Relaxed crystal structures

Y3GeS2 (Immm), relaxed in r2SCAN:
{"group": "Immm", "cell": {"a": 4.019, "b": 5.655, "c": 12.005}, "sites": [["Y", "2a", 0, 0, 0], ["Y", "4i", 0, 0, 0.3346], ["Ge", "2d", 0.5, 0, 0.5], ["S", "4j", 0.5, 0, 0.167]]}

Ni2Al3Ge (Pn-3m), relaxed in r2SCAN:
{"group": "Pn-3m", "origin": 1, "cell": {"a": 5.615}, "sites": [["Ge", "2a", 0, 0, 0], ["Ni", "4b", 0.25, 0.25, 0.25], ["Al", "6d", 0, 0.5, 0.5]]}

Y3GeS2 (P3112), relaxed in r2SCAN:
{"group": "P3_112", "cell": {"a": 6.937, "c": 9.818}, "sites": [["Ge", "3a", 0.1121, 0.8879, "1/3"], ["S", "3a", 0.4446, 0.5554, "1/3"], ["S", "3a", 0.7775, 0.2225, "1/3"], ["Y", "3b", 0.1096, 0.8904, "5/6"], ["Y", "3b", 0.4443, 0.5557, "5/6"], ["Y", "3b", 0.779, 0.221, "5/6"]]}

Sr3Ca2Ge (P4132), relaxed in r2SCAN:
{"group": "P4_132", "cell": {"a": 10.142}, "sites": [["Sr", "12d", 0.125, 0.1925, 0.4425], ["Ca", "8c", 0.0528, 0.0528, 0.0528], ["Ge", "4a", 0.375, 0.375, 0.375]]}

In2GeTe3 (Immm), relaxed in r2SCAN:
{"group": "Immm", "cell": {"a": 4.359, "b": 6.092, "c": 13.112}, "sites": [["Te", "2a", 0, 0, 0], ["Te", "4i", 0, 0, 0.3401], ["Ge", "2d", 0.5, 0, 0.5], ["In", "4j", 0.5, 0, 0.169]]}

Lu3GeS2 (Immm), relaxed in r2SCAN:
{"group": "Immm", "cell": {"a": 3.918, "b": 5.497, "c": 11.659}, "sites": [["Lu", "2a", 0, 0, 0], ["Lu", "4i", 0, 0, 0.3351], ["Ge", "2d", 0.5, 0, 0.5], ["S", "4j", 0.5, 0, 0.1674]]}

Nd3GeS2 (Immm), relaxed in r2SCAN:
{"group": "Immm", "cell": {"a": 4.182, "b": 5.866, "c": 12.462}, "sites": [["Nd", "2a", 0, 0, 0], ["Nd", "4i", 0, 0, 0.3338], ["Ge", "2d", 0.5, 0, 0.5], ["S", "4j", 0.5, 0, 0.1659]]}

Lu3GeS2 (C2/c), relaxed in r2SCAN:
{"group": "C2/c", "cell": {"a": 6.75, "b": 11.672, "c": 6.759, "beta": 109.5}, "sites": [["Ge", "4e", 0, 0.0848, 0.25], ["S", "4e", 0, 0.4171, 0.25], ["S", "4e", 0, 0.7485, 0.25], ["Lu", "8f", 0.2475, 0.0823, 0.0006], ["Lu", "4d", 0.25, 0.25, 0.5]]}
